Relaxed structures: Fm-3m Al(110) on R-3m NaHoS2(10-14)

14 cells of Al(110) on 5 of NaHoS2(10-14), with [001] along [20-2-1]; the film is strained by +0.2% and −0.1% in the plane and +0.2% along its normal. The learned potential PET-MAD placed the film on the substrate, for up to three pairs of terminations. DFT then relaxed up to 6 Å on each side of the interface, with the rest of the substrate held and the rest of the film rigid, and the same atoms of each slab alone.

The interface (Al126Ho35Na35S70), relaxed in r2SCAN+rVV10:
266
Lattice="0 7.9703 0 -19.6622 0 0 0 0 44.8" pbc="T T F"
S -17.693 6.377 7.112
S -13.761 6.377 7.112
S -9.828 6.377 7.112
S -5.896 6.377 7.112
S -1.964 6.377 7.112
Na -19.659 4.295 7.24
Na -15.727 4.295 7.24
Na -11.794 4.295 7.24
Na -7.862 4.295 7.24
Na -3.93 4.295 7.24
S -17.695 2.114 7.319
S -13.763 2.114 7.319
S -9.831 2.114 7.319
S -5.898 2.114 7.319
S -1.966 2.114 7.319
Ho -15.728 0.184 7.404
Ho -11.796 0.184 7.404
Ho -7.863 0.184 7.404
Ho -3.931 0.184 7.404
Ho 0.001 0.184 7.404
S -15.729 0.345 10.049
S -11.797 0.345 10.049
S -7.865 0.345 10.049
S -3.932 0.345 10.049
S 0 0.345 10.049
Na -17.697 6.213 10.04
Na -13.765 6.213 10.04
Na -9.832 6.213 10.04
Na -5.9 6.213 10.04
Na -1.968 6.213 10.04
Ho -17.696 2.267 10.051
Ho -13.764 2.267 10.051
Ho -9.831 2.267 10.051
Ho -5.899 2.267 10.051
Ho -1.966 2.267 10.051
S -15.731 4.143 10.141
S -11.799 4.143 10.141
S -7.866 4.143 10.141
S -3.934 4.143 10.141
S -0.001 4.143 10.141
S -17.696 2.31 12.815
S -13.764 2.31 12.815
S -9.831 2.31 12.815
S -5.899 2.31 12.815
S -1.966 2.31 12.815
Na -15.73 0.209 12.89
Na -11.797 0.209 12.89
Na -7.865 0.209 12.89
Na -3.932 0.209 12.89
Na 0 0.209 12.89
Ho -15.73 4.194 12.89
Ho -11.797 4.194 12.89
Ho -7.865 4.194 12.89
Ho -3.932 4.194 12.89
Ho 0 4.194 12.89
S -17.696 6.079 12.965
S -13.764 6.079 12.965
S -9.831 6.079 12.965
S -5.899 6.079 12.965
S -1.966 6.079 12.965
S -15.73 4.25 15.613
S -11.797 4.25 15.613
S -7.865 4.25 15.613
S -3.932 4.25 15.613
S 0 4.25 15.613
Na -17.696 2.15 15.689
Na -13.764 2.15 15.689
Na -9.831 2.15 15.689
Na -5.899 2.15 15.689
Na -1.966 2.15 15.689
Ho -17.696 6.135 15.689
Ho -13.764 6.135 15.689
Ho -9.831 6.135 15.689
Ho -5.899 6.135 15.689
Ho -1.966 6.135 15.689
S -15.73 0.049 15.764
S -11.797 0.049 15.764
S -7.865 0.049 15.764
S -3.932 0.049 15.764
S 0 0.049 15.764
S -17.696 6.191 18.412
S -13.764 6.191 18.412
S -9.831 6.191 18.412
S -5.899 6.191 18.412
S -1.966 6.191 18.412
Ho -15.73 0.105 18.488
Ho -11.797 0.105 18.488
Ho -7.865 0.105 18.488
Ho -3.932 0.105 18.488
Ho 0 0.105 18.488
Na -15.73 4.09 18.488
Na -11.797 4.09 18.488
Na -7.865 4.09 18.488
Na -3.932 4.09 18.488
Na 0 4.09 18.488
S -17.696 1.989 18.563
S -13.764 1.989 18.563
S -9.831 1.989 18.563
S -5.899 1.989 18.563
S -1.966 1.989 18.563
S -15.729 0.171 21.189
S -11.795 0.165 21.211
S -7.866 0.159 21.181
S -3.93 0.159 21.181
S -0.001 0.165 21.212
Ho -5.898 2.054 21.236
Na -5.898 6.004 21.202
Ho -17.702 2.069 21.277
Ho -13.755 2.069 21.276
Ho -9.828 2.074 21.289
Ho -1.968 2.074 21.29
Na -17.697 6.008 21.254
Na -13.76 6.008 21.252
Na -9.817 6.002 21.286
Na -1.978 6.002 21.285
S -15.729 3.914 21.426
S -7.845 3.911 21.42
S -3.95 3.911 21.42
S -11.795 3.924 21.523
S -0.001 3.923 21.526
S -17.675 2.019 24.009
S -13.779 2.018 24.007
S -9.778 2.037 23.989
S -5.896 1.963 23.956
S -2.019 2.036 23.993
S -5.898 5.841 23.977
Na -15.727 7.888 23.963
Na -7.849 7.894 23.956
Na -3.947 7.892 23.955
S -17.671 5.83 24.071
S -13.782 5.831 24.068
S -9.719 5.81 24.147
S -2.074 5.811 24.143
Na -11.751 7.89 24.066
Na -0.041 7.89 24.068
Ho -7.82 3.916 24.208
Ho -3.975 3.919 24.208
Ho -15.727 3.953 24.21
Ho -11.766 3.94 24.356
Ho -0.027 3.94 24.361
Al -5.889 5.945 26.307
Al -17.168 1.948 26.413
Al -14.271 1.948 26.411
Al -5.888 1.955 26.365
Al -17.188 5.958 26.39
Al -14.252 5.957 26.388
Al -2.999 1.933 26.541
Al -8.839 5.968 26.475
Al -2.936 5.968 26.469
Al -8.773 1.933 26.552
Al -11.514 1.939 26.764
Al -0.26 1.939 26.767
Al -11.537 5.965 26.82
Al -0.239 5.965 26.822
Al -15.719 3.971 27.596
Al -7.306 3.983 27.615
Al -4.468 3.982 27.61
Al -15.719 7.923 27.677
Al -7.288 7.908 27.696
Al -4.486 7.909 27.692
Al -18.475 3.945 27.847
Al -12.963 3.944 27.844
Al -10.089 3.952 27.894
Al -1.687 3.952 27.891
Al -18.468 7.948 27.885
Al -12.97 7.948 27.884
Al -10.082 7.937 27.918
Al -1.695 7.937 27.917
Al -5.886 1.996 29.222
Al -5.886 5.914 29.223
Al -17.07 1.984 29.299
Al -14.367 1.984 29.298
Al -8.631 1.98 29.333
Al -3.144 1.98 29.33
Al -17.076 5.927 29.299
Al -14.361 5.926 29.297
Al -8.639 5.931 29.332
Al -3.136 5.931 29.33
Al -11.525 1.979 29.425
Al -0.252 1.979 29.427
Al -11.528 5.932 29.454
Al -0.248 5.932 29.455
Al -15.718 3.958 30.75
Al -7.267 3.957 30.73
Al -4.507 3.957 30.73
Al -18.505 7.946 30.746
Al -15.718 7.939 30.722
Al -12.932 7.946 30.746
Al -7.268 7.94 30.699
Al -4.506 7.941 30.699
Al -18.5 3.95 30.763
Al -12.937 3.95 30.763
Al -10.076 3.951 30.762
Al -1.699 3.951 30.761
Al -10.08 7.946 30.755
Al -1.695 7.946 30.755
Al -17.123 1.962 32.218
Al -14.314 1.962 32.218
Al -11.505 1.962 32.218
Al -8.696 1.962 32.218
Al -5.887 1.962 32.218
Al -3.078 1.962 32.218
Al -0.269 1.962 32.218
Al -17.123 5.947 32.218
Al -14.314 5.947 32.218
Al -11.505 5.947 32.218
Al -8.696 5.947 32.218
Al -5.887 5.947 32.218
Al -3.078 5.947 32.218
Al -0.269 5.947 32.218
Al -18.526 3.953 33.656
Al -15.718 3.953 33.656
Al -12.909 3.953 33.656
Al -10.1 3.953 33.656
Al -7.291 3.953 33.656
Al -4.482 3.953 33.656
Al -1.673 3.953 33.656
Al -18.526 7.938 33.656
Al -15.718 7.938 33.656
Al -12.909 7.938 33.656
Al -10.1 7.938 33.656
Al -7.291 7.938 33.656
Al -4.482 7.938 33.656
Al -1.673 7.938 33.656
Al -17.122 1.961 35.029
Al -14.313 1.961 35.029
Al -11.504 1.961 35.029
Al -8.695 1.961 35.029
Al -5.886 1.961 35.029
Al -3.077 1.961 35.029
Al -0.268 1.961 35.029
Al -17.122 5.946 35.029
Al -14.313 5.946 35.029
Al -11.504 5.946 35.029
Al -8.695 5.946 35.029
Al -5.886 5.946 35.029
Al -3.077 5.946 35.029
Al -0.268 5.946 35.029
Al -18.527 3.953 36.493
Al -15.718 3.953 36.493
Al -12.909 3.953 36.493
Al -10.1 3.953 36.493
Al -7.291 3.953 36.493
Al -4.482 3.953 36.493
Al -1.674 3.953 36.493
Al -18.527 7.939 36.493
Al -15.718 7.939 36.493
Al -12.909 7.939 36.493
Al -10.1 7.939 36.493
Al -7.291 7.939 36.493
Al -4.482 7.939 36.493
Al -1.674 7.939 36.493
Al -17.122 1.958 37.811
Al -14.313 1.958 37.811
Al -11.504 1.958 37.811
Al -8.696 1.958 37.811
Al -5.887 1.958 37.811
Al -3.078 1.958 37.811
Al -0.269 1.958 37.811
Al -17.122 5.943 37.811
Al -14.313 5.943 37.811
Al -11.504 5.943 37.811
Al -8.696 5.943 37.811
Al -5.887 5.943 37.811
Al -3.078 5.943 37.811
Al -0.269 5.943 37.811

The strained slab of Fm-3m Al(110) alone (Al126), relaxed in r2SCAN+rVV10:
126
Lattice="0 7.9703 0 -19.6622 0 0 0 0 25.6" pbc="T T F"
Al -17.122 1.972 7.151
Al -14.313 1.972 7.151
Al -11.504 1.972 7.151
Al -8.695 1.972 7.151
Al -5.886 1.972 7.151
Al -3.078 1.973 7.151
Al -0.269 1.973 7.151
Al -17.122 5.958 7.151
Al -14.313 5.958 7.151
Al -11.504 5.958 7.151
Al -8.695 5.958 7.151
Al -5.886 5.958 7.151
Al -3.078 5.958 7.151
Al -0.269 5.958 7.151
Al -18.526 3.965 8.448
Al -15.718 3.965 8.448
Al -12.909 3.965 8.448
Al -10.1 3.965 8.448
Al -7.291 3.965 8.448
Al -4.482 3.965 8.448
Al -1.673 3.965 8.448
Al -18.527 7.95 8.448
Al -15.718 7.95 8.448
Al -12.909 7.95 8.448
Al -10.1 7.95 8.448
Al -7.291 7.95 8.448
Al -4.482 7.95 8.448
Al -1.673 7.95 8.448
Al -17.122 1.973 9.931
Al -14.313 1.973 9.931
Al -11.505 1.973 9.931
Al -8.696 1.973 9.931
Al -5.887 1.973 9.931
Al -3.078 1.973 9.931
Al -0.269 1.973 9.931
Al -17.122 5.958 9.931
Al -14.313 5.958 9.931
Al -11.505 5.958 9.931
Al -8.696 5.958 9.931
Al -5.887 5.958 9.931
Al -3.078 5.958 9.931
Al -0.269 5.958 9.931
Al -18.527 3.965 11.322
Al -15.718 3.965 11.322
Al -12.909 3.965 11.322
Al -10.1 3.965 11.322
Al -7.291 3.965 11.322
Al -4.482 3.965 11.322
Al -1.673 3.965 11.322
Al -18.527 7.95 11.322
Al -15.718 7.95 11.322
Al -12.909 7.95 11.322
Al -10.1 7.95 11.322
Al -7.291 7.95 11.322
Al -4.482 7.95 11.322
Al -1.673 7.95 11.322
Al -17.123 1.973 12.795
Al -14.314 1.973 12.795
Al -11.505 1.973 12.795
Al -8.696 1.973 12.795
Al -5.887 1.973 12.795
Al -3.078 1.973 12.795
Al -0.269 1.973 12.795
Al -17.123 5.958 12.795
Al -14.314 5.958 12.795
Al -11.505 5.958 12.795
Al -8.696 5.958 12.795
Al -5.887 5.958 12.795
Al -3.078 5.958 12.795
Al -0.269 5.958 12.795
Al -18.526 3.964 14.233
Al -15.717 3.964 14.233
Al -12.909 3.964 14.233
Al -10.1 3.964 14.233
Al -7.291 3.964 14.233
Al -4.482 3.964 14.233
Al -1.673 3.964 14.233
Al -18.526 7.949 14.233
Al -15.717 7.949 14.233
Al -12.909 7.949 14.233
Al -10.1 7.949 14.233
Al -7.291 7.949 14.233
Al -4.482 7.949 14.233
Al -1.673 7.949 14.233
Al -17.121 1.972 15.606
Al -14.313 1.972 15.606
Al -11.504 1.972 15.606
Al -8.695 1.972 15.606
Al -5.886 1.972 15.606
Al -3.077 1.972 15.606
Al -0.268 1.972 15.606
Al -17.121 5.957 15.606
Al -14.313 5.957 15.606
Al -11.504 5.957 15.606
Al -8.695 5.957 15.606
Al -5.886 5.957 15.606
Al -3.077 5.957 15.606
Al -0.268 5.957 15.606
Al -18.527 3.964 17.07
Al -15.718 3.964 17.07
Al -12.909 3.964 17.07
Al -10.1 3.964 17.07
Al -7.291 3.964 17.07
Al -4.482 3.964 17.07
Al -1.673 3.964 17.07
Al -18.527 7.95 17.07
Al -15.718 7.95 17.07
Al -12.909 7.95 17.07
Al -10.1 7.95 17.07
Al -7.291 7.95 17.07
Al -4.482 7.95 17.07
Al -1.673 7.95 17.07
Al -17.122 1.969 18.388
Al -14.313 1.969 18.388
Al -11.504 1.969 18.388
Al -8.695 1.969 18.388
Al -5.887 1.969 18.388
Al -3.078 1.969 18.388
Al -0.269 1.969 18.388
Al -17.122 5.954 18.388
Al -14.313 5.954 18.388
Al -11.504 5.954 18.388
Al -8.695 5.954 18.388
Al -5.887 5.954 18.388
Al -3.078 5.954 18.388
Al -0.269 5.954 18.388
